Relaxed structures: NaGeSb

In NaGeSb, one Sb atom in 8 was replaced by Si or Sn. All runs used one cell of 24 atoms, in which the atoms and the lattice relaxed.

Si substituting for Sb in NaGeSb (P63mc), 1 in 8, relaxed in r2SCAN (VASP):
{"group": "P3m1", "cell": {"a": 8.091, "c": 11.44}, "sites": [["Ge", "1b", "1/3", "2/3", 0.1831], ["Ge", "1b", "1/3", "2/3", 0.6742], ["Ge", "3d", 0.3143, 0.1572, 0.1891], ["Ge", "3d", 0.3302, 0.1651, 0.6793], ["Na", "1a", 0, 0, 0.9985], ["Na", "1c", "2/3", "1/3", 0.4982], ["Na", "3d", 0.1565, 0.3131, 0.4883], ["Na", "3d", 0.5045, 0.0091, 0.0077], ["Sb", "1c", "2/3", "1/3", 0.794], ["Sb", "3d", 0.1682, 0.3364, 0.7963], ["Sb", "3d", 0.5002, 0.0005, 0.2986], ["Si", "1a", 0, 0, 0.287]]}

Si substituting for Sb in NaGeSb (P63mc), 1 in 8, relaxed in PBEsol (GPAW):
{"group": "P3m1", "cell": {"a": 8.033, "c": 11.446}, "sites": [["Ge", "1b", "1/3", "2/3", 0.1827], ["Ge", "1b", "1/3", "2/3", 0.6737], ["Ge", "3d", 0.3139, 0.157, 0.1888], ["Ge", "3d", 0.3297, 0.1648, 0.6798], ["Na", "1a", 0, 0, 0.9991], ["Na", "1c", "2/3", "1/3", 0.4986], ["Na", "3d", 0.1564, 0.3128, 0.4881], ["Na", "3d", 0.5048, 0.0095, 0.0059], ["Sb", "1c", "2/3", "1/3", 0.7946], ["Sb", "3d", 0.1685, 0.3371, 0.7971], ["Sb", "3d", 0.5005, 0.001, 0.2986], ["Si", "1a", 0, 0, 0.2892]]}

Sn substituting for Sb in NaGeSb (P63mc), 1 in 8, spin-polarized, relaxed in r2SCAN (VASP):
{"group": "P3m1", "cell": {"a": 8.152, "c": 11.523}, "sites": [["Ge", "1b", "1/3", "2/3", 0.1815], ["Ge", "1b", "1/3", "2/3", 0.6792], ["Ge", "3d", 0.3275, 0.1638, 0.1813], ["Ge", "3d", 0.3337, 0.1669, 0.6801], ["Na", "1a", 0, 0, 0.0031], ["Na", "1c", "2/3", "1/3", 0.4971], ["Na", "3d", 0.1647, 0.3295, 0.4966], ["Na", "3d", 0.5032, 0.0064, 0.0027], ["Sb", "1c", "2/3", "1/3", 0.7964], ["Sb", "3d", 0.1668, 0.3336, 0.796], ["Sb", "3d", 0.5018, 0.0036, 0.2944], ["Sn", "1a", 0, 0, 0.302]]}

Sn substituting for Sb in NaGeSb (P63mc), 1 in 8, spin-polarized, relaxed in PBEsol (GPAW):
{"group": "P3m1", "cell": {"a": 8.088, "c": 11.531}, "sites": [["Ge", "1b", "1/3", "2/3", 0.1817], ["Ge", "1b", "1/3", "2/3", 0.6797], ["Ge", "3d", 0.3262, 0.1631, 0.1811], ["Ge", "3d", 0.3338, 0.1669, 0.6802], ["Na", "1a", 0, 0, 0.0016], ["Na", "1c", "2/3", "1/3", 0.4972], ["Na", "3d", 0.1657, 0.3315, 0.4958], ["Na", "3d", 0.5036, 0.0071, 0.0021], ["Sb", "1c", "2/3", "1/3", 0.7973], ["Sb", "3d", 0.1667, 0.3335, 0.7967], ["Sb", "3d", 0.5022, 0.0044, 0.2946], ["Sn", "1a", 0, 0, 0.3037]]}
